Relaxed structures from a DFT study of the reaction O-H* + O-HfCl3* → (O)2HfCl2* + HCl (later ligand exchange; following O-H* + HfCl4 → O-HfCl3* + HCl; the grafted Hf is bonded to one O and one OH of the surface) on amorphous SiO2 with 4.1 OH per nm²

They can include metastable forms and reference structures, such as a clean host or a free molecule. Learned potentials proposed many of the starting structures, and made any amorphous part.

A slab (Cl3H11HfO60Si29), relaxed in r2SCAN+rVV10 with the first 34 atoms held:
104
Lattice="12.0481 0 0 -0.1842 12.0409 0 0 0 25" pbc="T T F"
H 6.495 8.504 6
H 1.397 2.37 6.221
H 5.891 4.253 6.189
H 11.44 11.547 6.235
O 0.269 11.591 6.618
O 0.771 2.226 6.933
O 8.161 3.645 7.092
H 10.633 4.226 7.212
Si 6.606 3.958 7.436
Si 6.571 8.685 7.449
Si 0.771 0.764 7.654
O 7.192 10.182 7.744
H 2.94 4.14 7.884
Si 9.444 3.98 8.027
O 5.941 2.668 8.148
O 7.549 7.546 8.092
O 5.076 8.57 8.086
O 2.237 0.405 8.21
O 6.488 5.182 8.481
O 9.145 0.083 8.704
O 11.695 0.874 8.784
O 9.067 5.368 8.81
O 3.884 10.753 8.875
O 9.703 2.679 8.951
Si 7.654 6.183 8.968
Si 7.948 10.878 9.001
Si 3.326 0.06 9.347
Si 10.2 1.178 9.301
Si 4.285 9.267 9.312
O 8.806 9.659 9.647
O 2.968 8.441 9.835
O 6.863 11.426 10.101
O 5.329 9.28 10.562
O 2.308 11.819 10.685
Si 3.012 4.295 9.331
O 2.998 5.891 9.463
O 4.473 1.165 9.662
Si 5.364 2.518 9.671
O 4.387 3.753 9.986
O 1.812 3.579 10.153
O 7.314 6.429 10.528
Si 2.844 7.021 10.578
O 6.521 2.623 10.828
O 10.327 1.086 10.903
Si 9.205 9.47 11.211
O 1.406 6.789 11.292
O 11.733 3.257 11.539
O 10.692 9.992 11.482
O 4.137 7.024 11.572
Si 1.302 3.304 11.671
O 9 7.961 11.716
Si 7.105 11.479 11.702
O 9.042 3.171 11.779
Si 10.456 2.353 11.916
Si 4.96 8.397 11.91
Si 7.609 2.44 12.018
Si 7.654 7.082 11.959
Si 2.012 0.279 12.144
O 7.926 0.858 12.092
O 8.193 10.368 12.101
O 1.96 1.912 12.221
O 0.331 11.792 12.364
O 6.41 8 12.489
O 1.693 4.568 12.638
O 5.855 11.274 12.708
Si 1.166 6.112 12.757
Si 11.433 10.572 12.796
O 3.961 9.245 12.851
O 7.936 6.019 13.13
O 11.698 6.123 13.342
O 0.246 9.322 13.339
O 2.764 11.611 13.269
O 10.721 1.816 13.402
O 7.163 2.778 13.557
O 1.944 7.164 13.734
O 10.354 11.217 13.848
Si 3.355 10.259 13.959
Si 1.149 8.451 14.374
H 8.01 10.329 14.402
Si 5.953 11.218 14.352
Si 10.36 0.676 14.487
Si 8.226 6.379 14.702
Si 7.413 1.796 14.83
O 9.695 7.073 14.769
O 7.155 10.242 14.842
O 6.255 0.688 14.906
O 8.819 1.018 14.898
Si 11.213 6.552 14.857
O 2.272 9.488 14.889
O 4.571 10.659 14.936
H 7.086 8.291 15.187
O 7.113 7.339 15.353
O 0.097 7.786 15.411
O 8.234 5.002 15.54
O 11.336 0.715 15.759
O 11.395 5.24 15.79
O 7.211 2.652 16.24
H 11.191 1.402 16.42
H 11.406 5.378 16.743
H 6.456 2.358 16.767
Hf 8.302 4.357 17.343
Cl 9.95 2.748 17.871
Cl 9.346 6.216 18.321
Cl 6.325 4.281 18.604

A slab (Cl3H11HfO60Si29), relaxed in r2SCAN+rVV10 with the first 34 atoms held:
104
Lattice="12.0481 0 0 -0.1842 12.0409 0 0 0 25" pbc="T T F"
H 6.495 8.504 6
H 1.397 2.37 6.221
H 5.891 4.253 6.189
H 11.44 11.547 6.236
O 0.269 11.59 6.618
O 0.771 2.226 6.933
O 8.161 3.645 7.092
H 10.634 4.226 7.212
Si 6.606 3.958 7.436
Si 6.571 8.685 7.449
Si 0.771 0.764 7.654
O 7.192 10.182 7.744
H 2.94 4.14 7.884
Si 9.444 3.98 8.027
O 5.941 2.668 8.148
O 7.549 7.546 8.092
O 5.076 8.57 8.086
O 2.237 0.405 8.21
O 6.488 5.182 8.481
O 9.145 0.083 8.704
O 11.695 0.874 8.784
O 9.067 5.368 8.81
O 3.884 10.753 8.875
O 9.703 2.679 8.951
Si 7.654 6.183 8.968
Si 7.948 10.878 9
Si 3.326 0.06 9.346
Si 10.2 1.178 9.301
Si 4.285 9.267 9.312
O 8.806 9.659 9.647
O 2.968 8.441 9.835
O 6.863 11.426 10.101
O 5.329 9.28 10.562
O 2.308 11.819 10.685
Si 3.001 4.29 9.332
O 2.987 5.886 9.466
O 4.476 1.166 9.665
Si 5.364 2.523 9.676
O 4.378 3.752 9.985
O 1.8 3.568 10.152
O 7.309 6.433 10.527
Si 2.845 7.02 10.578
O 6.511 2.656 10.849
O 10.322 1.073 10.903
Si 9.217 9.483 11.208
O 1.412 6.791 11.301
O 10.718 9.968 11.465
O 11.735 3.228 11.571
O 4.142 7.024 11.568
Si 1.304 3.288 11.674
O 8.998 7.973 11.715
Si 7.104 11.474 11.708
O 9.05 3.168 11.777
Si 10.451 2.326 11.931
Si 7.641 7.117 11.941
Si 4.947 8.406 11.91
Si 7.612 2.448 12.03
Si 2.017 0.272 12.145
O 7.897 0.869 12.074
O 8.223 10.393 12.095
O 1.97 1.903 12.226
O 0.337 11.777 12.347
O 6.402 8.024 12.485
O 1.7 4.554 12.632
O 5.867 11.247 12.727
Si 1.174 6.095 12.756
O 3.938 9.24 12.847
Si 11.476 10.528 12.777
O 7.911 6.067 13.136
O 11.698 6.111 13.328
O 0.301 9.273 13.29
O 2.754 11.601 13.277
O 10.682 1.769 13.417
O 7.244 2.788 13.598
O 1.959 7.121 13.754
O 10.433 11.141 13.87
Si 3.343 10.25 13.968
Si 1.164 8.417 14.371
Si 5.935 11.245 14.378
Si 10.351 0.595 14.48
Si 8.183 6.496 14.689
O 8.767 0.768 14.791
H 7.634 4.354 14.774
O 9.696 7.011 14.809
H 8.024 10.584 14.804
O 6.22 0.725 14.89
Si 7.465 1.743 14.879
Si 11.227 6.508 14.853
O 2.27 9.465 14.899
O 7.121 10.267 14.918
O 4.558 10.652 14.937
H 7.127 8.45 15.209
O 7.119 7.485 15.334
O 7.958 5.009 15.425
O 0.088 7.763 15.393
O 11.412 5.172 15.743
O 11.263 0.703 15.795
O 7.54 2.639 16.188
H 11.072 1.382 16.453
H 11.259 5.245 16.692
Hf 8.2 4.043 17.395
Cl 9.131 6.19 17.9
Cl 10.087 2.825 18.095
Cl 6.518 3.972 18.969

A slab (Cl3H11HfO60Si29), relaxed in r2SCAN+rVV10 with the first 34 atoms held:
104
Lattice="12.0481 0 0 -0.1842 12.0409 0 0 0 25" pbc="T T F"
H 6.495 8.504 6
H 1.397 2.37 6.221
H 5.891 4.253 6.189
H 11.44 11.547 6.235
O 0.269 11.591 6.618
O 0.771 2.226 6.933
O 8.161 3.645 7.092
H 10.633 4.226 7.212
Si 6.606 3.958 7.436
Si 6.571 8.685 7.449
Si 0.771 0.764 7.654
O 7.192 10.182 7.744
H 2.94 4.14 7.884
Si 9.444 3.98 8.027
O 5.941 2.668 8.148
O 7.549 7.546 8.092
O 5.076 8.57 8.086
O 2.237 0.405 8.21
O 6.488 5.182 8.481
O 9.145 0.083 8.704
O 11.695 0.874 8.784
O 9.067 5.368 8.81
O 3.884 10.753 8.875
O 9.703 2.679 8.951
Si 7.654 6.183 8.968
Si 7.948 10.878 9.001
Si 3.326 0.06 9.347
Si 10.2 1.178 9.301
Si 4.285 9.267 9.312
O 8.806 9.659 9.647
O 2.968 8.441 9.835
O 6.863 11.426 10.101
O 5.329 9.28 10.562
O 2.308 11.819 10.685
Si 3.002 4.29 9.332
O 2.986 5.886 9.467
O 4.476 1.166 9.665
Si 5.365 2.522 9.676
O 4.38 3.753 9.984
O 1.801 3.567 10.152
O 7.308 6.433 10.527
Si 2.844 7.02 10.578
O 6.511 2.656 10.848
O 10.321 1.072 10.903
Si 9.217 9.483 11.208
O 1.411 6.791 11.301
O 10.717 9.968 11.466
O 11.735 3.227 11.568
O 4.142 7.023 11.567
Si 1.304 3.287 11.674
O 8.997 7.973 11.715
Si 7.103 11.475 11.708
O 9.05 3.167 11.779
Si 10.451 2.325 11.931
Si 7.64 7.117 11.941
Si 4.946 8.406 11.909
Si 7.611 2.448 12.031
Si 2.017 0.271 12.146
O 7.895 0.868 12.078
O 8.223 10.394 12.096
O 1.97 1.903 12.227
O 0.337 11.777 12.348
O 6.401 8.024 12.485
O 1.699 4.554 12.632
O 5.865 11.245 12.723
Si 1.173 6.096 12.757
O 3.937 9.24 12.846
Si 11.474 10.529 12.779
O 7.911 6.066 13.135
O 11.698 6.11 13.329
O 0.298 9.274 13.292
O 2.755 11.602 13.277
O 10.687 1.769 13.417
O 7.241 2.79 13.598
O 1.958 7.121 13.754
O 10.428 11.143 13.87
Si 3.344 10.249 13.968
Si 1.163 8.418 14.372
Si 5.936 11.241 14.374
Si 10.351 0.597 14.482
Si 8.183 6.493 14.689
O 8.769 0.779 14.795
H 7.635 4.351 14.771
O 9.695 7.011 14.809
H 8.029 10.553 14.755
O 6.221 0.721 14.886
Si 7.461 1.744 14.88
Si 11.226 6.508 14.854
O 2.27 9.465 14.899
O 7.123 10.261 14.91
O 4.56 10.649 14.937
H 7.121 8.444 15.211
O 7.117 7.479 15.336
O 7.961 5.005 15.423
O 0.087 7.763 15.393
O 11.411 5.173 15.745
O 11.266 0.702 15.794
O 7.523 2.64 16.19
H 11.074 1.377 16.456
H 11.243 5.246 16.692
Hf 8.188 4.042 17.395
Cl 9.134 6.183 17.899
Cl 10.068 2.815 18.098
Cl 6.502 3.984 18.967

A slab (Cl2H10HfO60Si29), relaxed in r2SCAN+rVV10 with the first 34 atoms held:
102
Lattice="12.0481 0 0 -0.1842 12.0409 0 0 0 25" pbc="T T F"
H 6.495 8.504 6
H 1.397 2.37 6.221
H 5.891 4.253 6.189
H 11.44 11.547 6.235
O 0.269 11.591 6.618
O 0.771 2.226 6.933
O 8.161 3.645 7.092
H 10.633 4.226 7.212
Si 6.606 3.958 7.436
Si 6.571 8.685 7.449
Si 0.771 0.764 7.654
O 7.192 10.182 7.744
H 2.94 4.14 7.884
Si 9.444 3.98 8.027
O 5.941 2.668 8.148
O 7.549 7.546 8.092
O 5.076 8.57 8.086
O 2.237 0.405 8.21
O 6.488 5.182 8.481
O 9.145 0.083 8.704
O 11.695 0.874 8.784
O 9.067 5.368 8.81
O 3.884 10.753 8.875
O 9.703 2.679 8.951
Si 7.654 6.183 8.968
Si 7.948 10.878 9.001
Si 3.326 0.06 9.347
Si 10.2 1.178 9.301
Si 4.285 9.267 9.312
O 8.806 9.659 9.647
O 2.968 8.441 9.835
O 6.863 11.426 10.101
O 5.329 9.28 10.562
O 2.308 11.819 10.685
Si 3.01 4.288 9.339
O 2.98 5.881 9.508
O 4.477 1.167 9.668
Si 5.375 2.52 9.681
O 4.392 3.755 9.985
O 1.82 3.542 10.156
O 7.275 6.423 10.518
Si 2.833 7.03 10.605
O 10.371 1.077 10.896
O 6.526 2.659 10.852
Si 9.222 9.466 11.199
O 1.407 6.791 11.346
O 10.752 9.871 11.431
O 11.748 3.25 11.583
O 4.122 7.061 11.607
Si 1.316 3.275 11.677
O 8.992 7.951 11.676
Si 7.139 11.501 11.715
O 9.091 3.183 11.78
Si 10.48 2.322 11.929
Si 7.625 7.124 11.912
Si 4.953 8.432 11.925
O 8.006 0.881 11.975
Si 7.654 2.444 12.011
Si 2.007 0.248 12.146
O 8.227 10.379 12.089
O 1.938 1.876 12.24
O 0.35 11.69 12.322
O 6.414 8.051 12.47
O 1.733 4.533 12.638
Si 11.518 10.418 12.742
Si 1.191 6.065 12.796
O 5.937 11.42 12.809
O 4.022 9.297 12.907
O 7.885 6.096 13.123
O 0.335 9.18 13.308
O 2.738 11.6 13.289
O 10.734 1.726 13.405
O 11.726 6.038 13.404
O 7.298 2.727 13.585
O 2.003 7.069 13.793
O 10.448 11.023 13.796
Si 3.369 10.288 14.011
Si 10.431 0.477 14.402
Si 1.204 8.358 14.416
Si 5.965 11.396 14.469
Si 8.186 6.657 14.624
O 8.839 0.62 14.686
O 9.691 7.231 14.684
Si 7.697 1.77 14.886
Si 11.139 6.513 14.871
O 2.308 9.437 14.914
H 7.999 10.658 14.926
H 7.527 4.572 15.032
O 7.092 10.331 14.98
O 4.548 10.825 14.969
O 6.381 0.835 15.103
H 7.092 8.6 15.137
O 7.116 7.632 15.271
O 0.131 7.658 15.434
O 8.09 5.229 15.469
O 11.387 0.509 15.684
O 10.854 5.236 15.824
O 8.239 2.75 16.038
H 11.351 1.215 16.346
Hf 9.507 4.132 16.763
Cl 11.022 2.673 17.859
Cl 8.697 5.287 18.595

A slab (Cl2H10HfO60Si29), relaxed in r2SCAN+rVV10 with the first 34 atoms held:
102
Lattice="12.0481 0 0 -0.1842 12.0409 0 0 0 25" pbc="T T F"
H 6.495 8.504 6
H 1.397 2.37 6.221
H 5.891 4.253 6.189
H 11.44 11.547 6.235
O 0.269 11.591 6.618
O 0.771 2.226 6.933
O 8.161 3.645 7.092
H 10.633 4.226 7.212
Si 6.606 3.958 7.436
Si 6.571 8.685 7.449
Si 0.771 0.764 7.654
O 7.192 10.182 7.744
H 2.94 4.14 7.884
Si 9.444 3.98 8.027
O 5.941 2.668 8.148
O 7.549 7.546 8.092
O 5.076 8.57 8.086
O 2.237 0.405 8.21
O 6.488 5.182 8.481
O 9.145 0.083 8.704
O 11.695 0.874 8.784
O 9.067 5.368 8.81
O 3.884 10.753 8.875
O 9.703 2.679 8.951
Si 7.654 6.183 8.968
Si 7.948 10.878 9.001
Si 3.326 0.06 9.347
Si 10.2 1.178 9.301
Si 4.285 9.267 9.312
O 8.806 9.659 9.647
O 2.968 8.441 9.835
O 6.863 11.426 10.101
O 5.329 9.28 10.562
O 2.308 11.819 10.685
Si 3.02 4.3 9.332
O 3.03 5.895 9.462
O 4.475 1.161 9.66
Si 5.365 2.512 9.663
O 4.388 3.743 9.992
O 1.809 3.606 10.159
O 7.307 6.461 10.517
Si 2.855 7.022 10.578
O 6.555 2.614 10.78
O 10.329 1.077 10.903
Si 9.197 9.479 11.217
O 1.412 6.782 11.278
O 10.668 10.032 11.501
O 11.739 3.247 11.551
O 4.139 7.033 11.582
Si 1.312 3.318 11.677
O 9.009 7.968 11.73
Si 7.088 11.481 11.706
O 9.058 3.159 11.844
Si 10.479 2.322 11.926
Si 4.966 8.404 11.922
Si 7.597 2.419 12.002
Si 7.66 7.093 11.954
Si 2.009 0.289 12.141
O 7.95 0.85 12.072
O 8.155 10.345 12.106
O 1.974 1.925 12.212
O 0.315 11.831 12.361
O 6.41 7.977 12.517
O 1.683 4.582 12.65
O 5.838 11.313 12.711
Si 1.166 6.134 12.753
Si 11.408 10.623 12.814
O 3.978 9.258 12.864
O 7.971 5.953 13.037
O 11.697 6.161 13.337
O 2.751 11.616 13.262
O 10.73 1.818 13.426
O 0.225 9.376 13.359
O 7.072 2.794 13.489
H 9.322 3.88 13.69
O 1.932 7.205 13.718
O 10.325 11.266 13.861
Si 3.364 10.281 13.967
H 7.875 10.157 14.234
Si 1.139 8.489 14.371
Si 5.948 11.291 14.368
Si 10.27 0.709 14.518
Si 8.571 5.76 14.526
O 9.32 4.304 14.559
O 6.198 0.764 14.902
O 8.752 1.131 14.901
Si 7.326 1.905 14.859
Si 11.287 6.524 14.904
O 9.699 6.869 14.881
O 2.274 9.509 14.889
O 7.185 10.389 14.863
O 4.563 10.709 14.941
O 0.09 7.821 15.41
O 7.394 5.806 15.626
H 11.175 4.497 15.704
Cl 4.135 4.669 15.691
O 11.211 0.746 15.826
O 11.663 5.304 15.896
O 7.09 2.883 16.116
H 10.984 1.321 16.558
Hf 6.282 4.563 16.572
Cl 6.406 4.921 18.864

A slab (Cl2H10HfO60Si29), relaxed in r2SCAN+rVV10 with the first 34 atoms held:
102
Lattice="12.0481 0 0 -0.1842 12.0409 0 0 0 25" pbc="T T F"
H 6.495 8.504 6
H 1.397 2.37 6.221
H 5.891 4.253 6.189
H 11.44 11.547 6.235
O 0.269 11.591 6.618
O 0.771 2.226 6.933
O 8.161 3.645 7.092
H 10.633 4.226 7.212
Si 6.606 3.958 7.436
Si 6.571 8.685 7.449
Si 0.771 0.764 7.654
O 7.192 10.182 7.744
H 2.94 4.14 7.884
Si 9.444 3.98 8.027
O 5.941 2.668 8.148
O 7.549 7.546 8.092
O 5.076 8.57 8.086
O 2.237 0.405 8.21
O 6.488 5.182 8.481
O 9.145 0.083 8.704
O 11.695 0.874 8.784
O 9.067 5.368 8.81
O 3.884 10.753 8.875
O 9.703 2.679 8.951
Si 7.654 6.183 8.968
Si 7.948 10.878 9.001
Si 3.326 0.06 9.347
Si 10.2 1.178 9.301
Si 4.285 9.267 9.312
O 8.806 9.659 9.647
O 2.968 8.441 9.835
O 6.863 11.426 10.101
O 5.329 9.28 10.562
O 2.308 11.819 10.685
Si 3.006 4.294 9.331
O 2.993 5.89 9.459
O 4.472 1.166 9.662
Si 5.364 2.52 9.672
O 4.38 3.751 9.985
O 1.802 3.588 10.161
O 7.326 6.413 10.54
Si 2.847 7.02 10.574
O 6.518 2.637 10.828
O 10.333 1.083 10.903
Si 9.21 9.473 11.211
O 1.409 6.79 11.292
O 10.703 9.981 11.481
O 11.727 3.252 11.564
O 4.14 7.02 11.566
Si 1.296 3.304 11.677
O 9.001 7.963 11.711
Si 7.108 11.48 11.701
O 9.041 3.17 11.783
Si 10.447 2.343 11.926
Si 4.957 8.397 11.905
Si 7.603 2.443 12.023
Si 7.655 7.088 11.966
Si 2.019 0.279 12.145
O 7.924 0.863 12.065
O 8.206 10.378 12.099
O 1.958 1.913 12.225
O 0.343 11.778 12.37
O 6.407 8.007 12.48
O 1.68 4.568 12.651
O 5.858 11.269 12.704
Si 1.173 6.12 12.757
O 3.947 9.244 12.835
Si 11.451 10.551 12.794
O 7.934 6.076 13.19
O 0.267 9.295 13.326
O 2.778 11.62 13.269
O 10.706 1.794 13.414
O 11.71 6.156 13.358
O 7.163 2.773 13.557
O 1.974 7.154 13.735
O 10.389 11.183 13.866
Si 3.368 10.263 13.952
Si 1.185 8.448 14.368
Si 5.947 11.25 14.351
Si 10.323 0.641 14.481
H 8.049 10.479 14.519
Si 8.223 6.563 14.731
O 9.713 7.223 14.734
O 8.756 0.893 14.811
Si 7.396 1.786 14.846
O 6.196 0.72 14.882
Si 11.194 6.625 14.853
O 2.287 9.496 14.888
O 7.165 10.296 14.858
O 4.587 10.636 14.929
H 7.099 8.514 15.116
O 7.129 7.565 15.324
O 0.153 7.783 15.427
O 8.257 5.278 15.702
O 11.24 0.726 15.799
O 11.142 5.365 15.873
O 7.369 2.62 16.22
H 11.949 5.036 16.274
H 11.053 1.407 16.455
Hf 8.226 4.048 17.138
Cl 10.249 3.127 17.952
Cl 6.869 4.81 18.858

A slab (Cl2H10HfO60Si29), relaxed in r2SCAN+rVV10 with the first 34 atoms held:
102
Lattice="12.0481 0 0 -0.1842 12.0409 0 0 0 25" pbc="T T F"
H 6.495 8.504 6
H 1.397 2.37 6.221
H 5.891 4.253 6.189
H 11.44 11.547 6.236
O 0.269 11.59 6.618
O 0.771 2.226 6.933
O 8.161 3.645 7.092
H 10.634 4.226 7.212
Si 6.606 3.958 7.436
Si 6.571 8.685 7.449
Si 0.771 0.764 7.654
O 7.192 10.182 7.744
H 2.94 4.14 7.884
Si 9.444 3.98 8.027
O 5.941 2.668 8.148
O 7.549 7.546 8.092
O 5.076 8.57 8.086
O 2.237 0.405 8.21
O 6.488 5.182 8.481
O 9.145 0.083 8.704
O 11.695 0.874 8.784
O 9.067 5.368 8.81
O 3.884 10.753 8.875
O 9.703 2.679 8.951
Si 7.654 6.183 8.968
Si 7.948 10.878 9
Si 3.326 0.06 9.346
Si 10.2 1.178 9.301
Si 4.285 9.267 9.312
O 8.806 9.659 9.647
O 2.968 8.441 9.835
O 6.863 11.426 10.101
O 5.329 9.28 10.562
O 2.308 11.819 10.685
Si 3.008 4.293 9.338
O 2.98 5.887 9.5
O 4.474 1.168 9.667
Si 5.373 2.521 9.68
O 4.386 3.753 9.985
O 1.811 3.572 10.168
O 7.3 6.415 10.527
Si 2.84 7.031 10.602
O 6.522 2.656 10.848
O 10.378 1.084 10.897
Si 9.217 9.461 11.201
O 1.412 6.799 11.349
O 10.742 9.898 11.424
O 11.74 3.262 11.594
O 4.125 7.053 11.603
Si 1.306 3.292 11.684
O 9.003 7.947 11.684
Si 7.139 11.499 11.71
O 9.081 3.182 11.785
Si 10.47 2.328 11.933
Si 7.646 7.099 11.94
Si 4.965 8.421 11.92
O 8.009 0.878 11.959
Si 7.644 2.44 12.013
Si 2.014 0.267 12.141
O 8.223 10.374 12.091
O 1.945 1.896 12.236
O 0.352 11.724 12.328
O 6.421 8.035 12.467
O 1.705 4.548 12.664
Si 11.509 10.455 12.728
Si 1.193 6.09 12.8
O 5.929 11.407 12.79
O 4.012 9.29 12.885
O 7.909 6.085 13.158
O 0.349 9.214 13.265
O 2.758 11.622 13.277
O 10.732 1.737 13.411
O 11.725 6.086 13.426
O 7.265 2.703 13.575
O 1.997 7.098 13.801
O 10.443 11.042 13.798
Si 3.386 10.301 13.984
Si 10.394 0.495 14.405
Si 1.222 8.419 14.382
Si 5.967 11.367 14.447
O 8.801 0.645 14.661
Si 8.169 6.626 14.683
O 9.669 7.311 14.656
Si 11.122 6.684 14.827
H 8.018 10.625 14.845
Si 7.618 1.756 14.872
O 2.314 9.482 14.9
O 7.109 10.321 14.95
O 4.563 10.784 14.96
O 6.322 0.805 15.081
H 7.068 8.591 15.087
O 7.078 7.632 15.26
O 0.132 7.775 15.42
O 8.236 5.347 15.633
O 11.314 0.522 15.715
O 10.912 5.429 15.925
O 8.076 2.636 16.135
H 11.326 1.292 16.303
H 11.705 4.985 16.263
Hf 9.102 4.129 16.817
Cl 11.182 3.036 17.517
Cl 8.231 4.722 18.872

A slab (Cl2H10HfO60Si29), relaxed in r2SCAN+rVV10 with the first 34 atoms held:
102
Lattice="12.0481 0 0 -0.1842 12.0409 0 0 0 25" pbc="T T F"
H 6.495 8.504 6
H 1.397 2.37 6.221
H 5.891 4.253 6.189
H 11.44 11.547 6.236
O 0.269 11.59 6.618
O 0.771 2.226 6.933
O 8.161 3.645 7.092
H 10.634 4.226 7.212
Si 6.606 3.958 7.436
Si 6.571 8.685 7.449
Si 0.771 0.764 7.654
O 7.192 10.182 7.744
H 2.94 4.14 7.884
Si 9.444 3.98 8.027
O 5.941 2.668 8.148
O 7.549 7.546 8.092
O 5.076 8.57 8.086
O 2.237 0.405 8.21
O 6.488 5.182 8.481
O 9.145 0.083 8.704
O 11.695 0.874 8.784
O 9.067 5.368 8.81
O 3.884 10.753 8.875
O 9.703 2.679 8.951
Si 7.654 6.183 8.968
Si 7.948 10.878 9
Si 3.326 0.06 9.346
Si 10.2 1.178 9.301
Si 4.285 9.267 9.312
O 8.806 9.659 9.647
O 2.968 8.441 9.835
O 6.863 11.426 10.101
O 5.329 9.28 10.562
O 2.308 11.819 10.685
Si 3.023 4.287 9.323
O 3.023 5.884 9.442
O 4.469 1.163 9.658
Si 5.362 2.512 9.661
O 4.392 3.749 9.991
O 1.821 3.556 10.129
O 7.334 6.402 10.543
Si 2.857 7.012 10.553
O 6.536 2.61 10.785
O 10.35 1.101 10.904
O 1.401 6.772 11.231
Si 9.181 9.49 11.222
O 11.755 3.273 11.534
O 10.645 10.053 11.537
O 4.135 7.018 11.564
O 9.046 3.198 11.709
Si 1.325 3.29 11.651
O 9.026 7.962 11.668
Si 7.087 11.496 11.709
Si 10.456 2.39 11.889
Si 4.977 8.379 11.909
Si 7.625 2.448 11.968
Si 7.702 7.075 11.963
Si 1.994 0.261 12.143
O 7.952 0.867 12.07
O 8.129 10.343 12.105
O 1.96 1.896 12.22
O 0.308 11.798 12.394
O 6.416 7.943 12.498
O 1.757 4.56 12.594
Si 1.179 6.088 12.686
O 5.822 11.357 12.713
O 4.004 9.22 12.884
Si 11.373 10.618 12.862
O 8.081 6.065 13.167
O 11.719 6.032 13.286
O 2.728 11.561 13.256
O 10.665 1.906 13.405
O 0.133 9.347 13.445
O 7.156 2.841 13.472
O 1.909 7.171 13.67
O 10.319 11.313 13.911
Si 3.337 10.228 13.964
Si 1.083 8.412 14.37
Si 5.88 11.37 14.364
Si 10.292 0.785 14.5
Si 8.439 6.591 14.681
O 8.536 8.192 14.738
Si 7.357 1.936 14.824
H 7.768 8.786 14.762
H 7.999 10.813 14.814
O 6.165 0.849 14.88
O 8.736 1.07 14.897
Si 11.462 6.186 14.911
O 2.246 9.428 14.872
O 7.108 10.459 14.917
O 4.526 10.721 14.934
O 9.886 6.042 15.148
Cl 4.171 4.562 15.431
O 0.075 7.624 15.383
O 0.101 4.966 15.733
O 7.321 5.978 15.682
O 11.258 0.892 15.786
H 1.021 5.056 15.994
O 7.202 2.952 16.064
H 11.371 1.75 16.201
Hf 6.273 4.592 16.454
Cl 6.108 4.888 18.752
